Relaxed structures from a DFT study of interstitial Al in Zr3Al (Pm-3m)

They can include metastable forms and reference structures, such as a clean host or a free molecule. Learned potentials proposed many of the starting structures, and made any amorphous part.

A periodic cell (27 Al and 81 Zr atoms), relaxed in r2SCAN:
108
Lattice="13.1323 0 0 0 13.1323 0 0 0 13.1323" pbc="T T T"
Al 0 0 0
Al 4.377 0 0
Al 8.755 0 0
Zr 2.189 2.189 0
Zr 6.566 2.189 0
Zr 10.944 2.189 0
Al 0 4.377 0
Al 4.377 4.377 0
Al 8.755 4.377 0
Zr 2.189 6.566 0
Zr 6.566 6.566 0
Zr 10.944 6.566 0
Al 0 8.755 0
Al 4.377 8.755 0
Al 8.755 8.755 0
Zr 2.189 10.944 0
Zr 6.566 10.944 0
Zr 10.944 10.944 0
Zr 2.189 0 2.189
Zr 6.566 0 2.189
Zr 10.944 0 2.189
Zr 0 2.189 2.189
Zr 4.377 2.189 2.189
Zr 8.755 2.189 2.189
Zr 2.189 4.377 2.189
Zr 6.566 4.377 2.189
Zr 10.944 4.377 2.189
Zr 0 6.566 2.189
Zr 4.377 6.566 2.189
Zr 8.755 6.566 2.189
Zr 2.189 8.755 2.189
Zr 6.566 8.755 2.189
Zr 10.944 8.755 2.189
Zr 0 10.944 2.189
Zr 4.377 10.944 2.189
Zr 8.755 10.944 2.189
Al 0 0 4.377
Al 4.377 0 4.377
Al 8.755 0 4.377
Zr 2.189 2.189 4.377
Zr 6.566 2.189 4.377
Zr 10.944 2.189 4.377
Al 0 4.377 4.377
Al 4.377 4.377 4.377
Al 8.755 4.377 4.377
Zr 2.189 6.566 4.377
Zr 6.566 6.566 4.377
Zr 10.944 6.566 4.377
Al 0 8.755 4.377
Al 4.377 8.755 4.377
Al 8.755 8.755 4.377
Zr 2.189 10.944 4.377
Zr 6.566 10.944 4.377
Zr 10.944 10.944 4.377
Zr 2.189 0 6.566
Zr 6.566 0 6.566
Zr 10.944 0 6.566
Zr 0 2.189 6.566
Zr 4.377 2.189 6.566
Zr 8.755 2.189 6.566
Zr 2.189 4.377 6.566
Zr 6.566 4.377 6.566
Zr 10.944 4.377 6.566
Zr 0 6.566 6.566
Zr 4.377 6.566 6.566
Zr 8.755 6.566 6.566
Zr 2.189 8.755 6.566
Zr 6.566 8.755 6.566
Zr 10.944 8.755 6.566
Zr 0 10.944 6.566
Zr 4.377 10.944 6.566
Zr 8.755 10.944 6.566
Al 0 0 8.755
Al 4.377 0 8.755
Al 8.755 0 8.755
Zr 2.189 2.189 8.755
Zr 6.566 2.189 8.755
Zr 10.944 2.189 8.755
Al 0 4.377 8.755
Al 4.377 4.377 8.755
Al 8.755 4.377 8.755
Zr 2.189 6.566 8.755
Zr 6.566 6.566 8.755
Zr 10.944 6.566 8.755
Al 0 8.755 8.755
Al 4.377 8.755 8.755
Al 8.755 8.755 8.755
Zr 2.189 10.944 8.755
Zr 6.566 10.944 8.755
Zr 10.944 10.944 8.755
Zr 2.189 0 10.944
Zr 6.566 0 10.944
Zr 10.944 0 10.944
Zr 0 2.189 10.944
Zr 4.377 2.189 10.944
Zr 8.755 2.189 10.944
Zr 2.189 4.377 10.944
Zr 6.566 4.377 10.944
Zr 10.944 4.377 10.944
Zr 0 6.566 10.944
Zr 4.377 6.566 10.944
Zr 8.755 6.566 10.944
Zr 2.189 8.755 10.944
Zr 6.566 8.755 10.944
Zr 10.944 8.755 10.944
Zr 0 10.944 10.944
Zr 4.377 10.944 10.944
Zr 8.755 10.944 10.944

A periodic cell (28 Al and 81 Zr atoms), relaxed in r2SCAN:
109
Lattice="13.1323 0 0 0 13.1323 0 0 0 13.1323" pbc="T T T"
Zr 10.816 2.271 -0.001
Al 4.439 4.45 -0.001
Al 8.717 4.398 -0.001
Al 13.1 4.393 -0.001
Zr 2.197 6.566 -0.001
Zr 10.915 6.566 -0.001
Al 4.439 8.681 -0.001
Al 8.717 8.733 -0.001
Al 13.1 8.739 -0.001
Zr 10.816 10.86 -0.001
Zr 0.061 2.086 2.085
Zr 0.06 11.045 2.085
Zr 6.523 -0.001 2.186
Zr 4.358 2.234 2.233
Zr 8.696 2.196 2.196
Zr 2.17 4.437 2.23
Zr 6.564 4.392 2.212
Zr 10.936 4.36 2.192
Zr 4.403 6.566 2.213
Zr 8.755 6.566 2.202
Zr 13.084 6.566 2.185
Zr 2.17 8.694 2.23
Zr 6.564 8.739 2.212
Zr 10.935 8.771 2.192
Zr 4.358 10.898 2.233
Zr 8.696 10.935 2.196
Zr 10.816 -0.001 2.27
Zr 2.297 -0.001 2.554
Al 4.439 -0.001 4.449
Al 8.717 -0.001 4.397
Al 13.1 -0.001 4.392
Zr 2.17 2.231 4.436
Zr 6.564 2.213 4.391
Zr 10.936 2.193 4.36
Al 4.376 4.394 4.393
Al 8.757 4.385 4.384
Al 13.109 4.363 4.362
Zr 2.157 6.566 4.383
Zr 6.574 6.566 4.397
Zr 10.94 6.566 4.378
Al 4.376 8.737 4.393
Al 8.757 8.746 4.384
Al 13.109 8.768 4.362
Zr 2.17 10.9 4.436
Zr 6.564 10.918 4.391
Zr 10.936 10.939 4.36
Zr 2.197 -0.001 6.565
Zr 6.572 -0.001 6.565
Zr 10.915 -0.001 6.565
Zr 4.403 2.214 6.565
Zr 8.755 2.203 6.565
Zr 13.084 2.186 6.565
Zr 2.157 4.384 6.565
Zr 6.574 4.397 6.565
Zr 10.94 4.379 6.565
Zr 4.353 6.566 6.565
Zr 8.769 6.566 6.565
Zr 13.124 6.566 6.565
Zr 2.157 8.747 6.565
Zr 6.574 8.734 6.565
Zr 10.94 8.753 6.565
Zr 4.403 10.917 6.565
Zr 8.755 10.929 6.565
Zr 13.084 10.945 6.565
Al 4.439 -0.001 8.681
Al 8.717 -0.001 8.732
Al 13.101 -0.001 8.738
Zr 2.17 2.231 8.694
Zr 6.564 2.213 8.739
Al 4.376 4.394 8.736
Al 8.757 4.385 8.745
Zr 2.157 6.566 8.746
Zr 6.574 6.566 8.733
Al 4.376 8.737 8.736
Al 8.757 8.746 8.745
Zr 2.17 10.9 8.694
Zr 6.564 10.918 8.739
Zr 10.935 2.192 8.77
Al 13.109 4.363 8.767
Zr 10.941 6.566 8.752
Al 13.109 8.768 8.767
Zr 10.935 10.939 8.77
Zr 2.298 -0.001 10.575
Zr 6.523 -0.001 10.944
Zr 10.816 -0.001 10.859
Zr 4.358 2.234 10.897
Zr 8.696 2.196 10.934
Zr 2.17 4.437 10.899
Zr 6.564 4.392 10.917
Zr 10.935 4.36 10.938
Zr 4.403 6.566 10.916
Zr 8.755 6.566 10.928
Zr 13.084 6.566 10.945
Zr 2.17 8.694 10.899
Zr 6.564 8.739 10.917
Zr 10.935 8.771 10.938
Zr 4.358 10.898 10.897
Zr 8.696 10.935 10.934
Zr 0.06 2.086 11.044
Zr 0.061 11.045 11.044
Al 1.726 -0.001 13.131
Al 4.335 -0.001 13.131
Al 8.705 -0.001 13.131
Al 12.461 -0.001 13.131
Zr 6.523 2.186 13.131
Zr 2.297 2.555 13.131
Zr 6.572 6.566 13.131
Zr 2.297 10.576 13.131
Zr 6.523 10.945 13.131

A periodic cell (28 Al and 81 Zr atoms), relaxed in r2SCAN:
109
Lattice="13.1323 0 0 0 13.1323 0 0 0 13.1323" pbc="T T T"
Zr 10.967 2.304 0.162
Zr 10.967 6.45 0.162
Zr 0.149 1.912 2.185
Zr 8.655 1.903 2.186
Zr 4.363 2.183 2.185
Zr 2.205 4.377 2.185
Zr 6.484 4.377 2.185
Zr 9.633 4.377 2.182
Al 12.231 4.377 2.185
Zr 4.363 6.571 2.185
Zr 0.149 6.842 2.185
Zr 8.655 6.851 2.186
Zr 2.233 8.819 2.185
Zr 6.546 8.78 2.185
Zr 10.955 8.825 2.185
Zr 4.402 10.943 2.185
Zr 8.763 10.943 2.185
Zr 13.122 10.943 2.185
Zr 2.233 13.066 2.185
Zr 6.546 13.105 2.185
Zr 10.954 13.06 2.185
Zr 10.968 2.305 4.207
Zr 10.968 6.448 4.207
Zr 2.216 2.162 4.399
Zr 6.521 2.183 4.411
Al 4.372 4.377 4.394
Zr 2.215 6.592 4.398
Zr 6.521 6.57 4.411
Al 4.384 8.765 4.392
Al 8.767 8.774 4.411
Al 13.129 8.775 4.401
Zr 2.2 10.943 4.392
Zr 6.571 10.943 4.382
Zr 10.941 10.943 4.431
Al 4.384 13.121 4.392
Al 8.767 13.112 4.411
Al 13.129 13.11 4.401
Al 0.145 4.377 4.51
Al 8.579 4.376 4.664
Zr 10.951 0.029 6.548
Zr 10.951 8.724 6.548
Zr 8.767 2.147 6.6
Zr 4.372 2.171 6.577
Zr 13.109 2.189 6.552
Zr 2.209 4.377 6.606
Zr 6.511 4.377 6.641
Zr 10.934 4.377 6.566
Zr 4.372 6.582 6.577
Zr 8.767 6.606 6.6
Zr 13.109 6.564 6.552
Zr 2.188 8.759 6.574
Zr 6.562 8.769 6.57
Zr 0.005 10.943 6.566
Zr 4.377 10.943 6.583
Zr 8.762 10.943 6.569
Zr 2.188 13.127 6.574
Zr 6.561 13.117 6.57
Al 13.122 -0.001 8.751
Zr 2.161 2.174 8.751
Zr 6.577 2.164 8.75
Zr 10.948 2.206 8.751
Al 4.356 4.377 8.751
Al 8.748 4.377 8.751
Al 13.131 4.377 8.752
Zr 10.948 6.547 8.751
Zr 2.161 6.58 8.751
Zr 6.577 6.589 8.75
Al 4.373 8.765 8.751
Al 8.766 8.771 8.751
Al 13.122 8.754 8.751
Zr 2.181 10.943 8.751
Zr 6.561 10.943 8.751
Zr 10.956 10.943 8.751
Al 4.373 13.121 8.751
Al 8.766 13.115 8.751
Zr 8.766 2.147 10.901
Zr 4.372 2.171 10.925
Zr 2.209 4.377 10.897
Zr 6.51 4.377 10.86
Zr 10.933 4.377 10.937
Zr 4.372 6.582 10.925
Zr 8.766 6.607 10.901
Zr 2.188 8.759 10.928
Zr 6.562 8.768 10.932
Zr 0.004 10.943 10.936
Zr 4.377 10.943 10.92
Zr 8.762 10.943 10.933
Zr 2.188 13.127 10.928
Zr 6.562 13.117 10.932
Zr 10.95 0.029 10.955
Zr 13.109 2.189 10.95
Zr 13.109 6.564 10.95
Zr 10.95 8.725 10.954
Al 8.578 4.377 12.834
Al 0.144 4.377 12.993
Zr 2.216 2.162 13.104
Zr 6.522 2.184 13.092
Al 4.372 4.377 13.108
Zr 2.215 6.592 13.104
Zr 6.522 6.57 13.092
Al 4.384 8.765 13.11
Al 8.767 8.774 13.091
Al 13.129 8.775 13.101
Zr 2.2 10.943 13.11
Zr 6.572 10.943 13.12
Zr 10.941 10.943 13.071
Al 4.384 13.121 13.11
Al 8.767 13.112 13.091
Al 13.129 13.11 13.101

A periodic cell (28 Al and 81 Zr atoms), relaxed in r2SCAN:
109
Lattice="13.1323 0 0 0 13.1323 0 0 0 13.1323" pbc="T T T"
Al 0.039 -0.001 -0.001
Al 2.649 -0.001 0
Al 5.045 -0.001 -0.001
Al 8.8 -0.001 -0.001
Zr 10.982 2.186 0
Zr 6.689 2.271 0
Al 4.404 4.393 0
Al 8.787 4.398 0
Al 13.066 4.45 0
Zr 2.175 6.566 0
Zr 6.59 6.566 -0.001
Zr 10.932 6.565 -0.001
Al 4.404 8.739 -0.001
Al 8.787 8.733 0
Al 13.066 8.681 0
Zr 6.69 10.86 0
Zr 10.982 10.945 0
Zr 4.311 2.086 2.086
Zr 4.311 11.046 2.086
Zr 10.982 -0.001 2.186
Zr 0.014 2.234 2.234
Zr 8.809 2.196 2.196
Zr 2.202 4.437 2.231
Zr 6.569 4.36 2.193
Zr 10.94 4.392 2.213
Zr 4.421 6.566 2.186
Zr 8.749 6.566 2.203
Zr 13.101 6.566 2.214
Zr 2.202 8.694 2.231
Zr 10.94 8.739 2.213
Zr 6.569 8.771 2.192
Zr 0.014 10.897 2.234
Zr 8.809 10.935 2.196
Zr 6.69 -0.001 2.271
Zr 2.074 -0.001 2.555
Al 4.404 -0.001 4.392
Al 8.787 -0.001 4.398
Zr 2.202 2.231 4.437
Zr 6.569 2.192 4.361
Zr 10.94 2.213 4.392
Al 4.396 4.363 4.363
Al 8.748 4.385 4.385
Al 13.128 4.394 4.394
Zr 2.215 6.566 4.384
Zr 6.564 6.566 4.379
Zr 10.93 6.566 4.398
Al 8.748 8.746 4.385
Al 13.128 8.737 4.394
Al 4.396 8.768 4.363
Zr 2.202 10.9 4.437
Zr 6.569 10.939 4.36
Zr 10.94 10.918 4.392
Al 13.065 -0.001 4.45
Zr 2.175 -0.001 6.566
Zr 6.59 -0.001 6.566
Zr 10.932 -0.001 6.566
Zr 4.42 2.186 6.566
Zr 8.749 2.203 6.566
Zr 13.101 2.214 6.566
Zr 2.215 4.384 6.566
Zr 6.564 4.379 6.566
Zr 10.93 4.397 6.566
Zr 0.019 6.566 6.565
Zr 4.381 6.566 6.566
Zr 8.736 6.566 6.566
Zr 2.215 8.747 6.566
Zr 10.93 8.734 6.566
Zr 6.564 8.752 6.566
Zr 4.42 10.945 6.566
Zr 8.749 10.929 6.566
Zr 13.101 10.917 6.566
Al 4.404 -0.001 8.739
Al 8.787 -0.001 8.733
Al 13.066 -0.001 8.682
Zr 2.202 2.231 8.695
Zr 10.94 2.213 8.739
Al 8.748 4.385 8.746
Al 13.128 4.394 8.737
Zr 2.215 6.566 8.747
Zr 10.93 6.566 8.734
Al 8.748 8.746 8.746
Al 13.128 8.737 8.737
Zr 2.202 10.9 8.695
Zr 10.94 10.918 8.739
Zr 6.569 2.192 8.771
Al 4.396 4.363 8.768
Zr 6.564 6.566 8.753
Al 4.396 8.768 8.768
Zr 6.569 10.939 8.771
Zr 2.074 -0.001 10.578
Zr 6.689 -0.001 10.86
Zr 10.982 -0.001 10.945
Zr 0.014 2.233 10.898
Zr 8.808 2.196 10.935
Zr 2.202 4.437 10.9
Zr 6.569 4.361 10.939
Zr 10.94 4.391 10.918
Zr 4.42 6.566 10.945
Zr 8.749 6.566 10.929
Zr 13.101 6.566 10.917
Zr 2.202 8.694 10.9
Zr 10.94 8.739 10.918
Zr 6.569 8.771 10.939
Zr 0.013 10.897 10.897
Zr 8.809 10.935 10.935
Zr 4.312 2.086 11.045
Zr 4.312 11.045 11.045
Zr 2.074 2.555 13.131
Zr 2.074 10.577 13.131
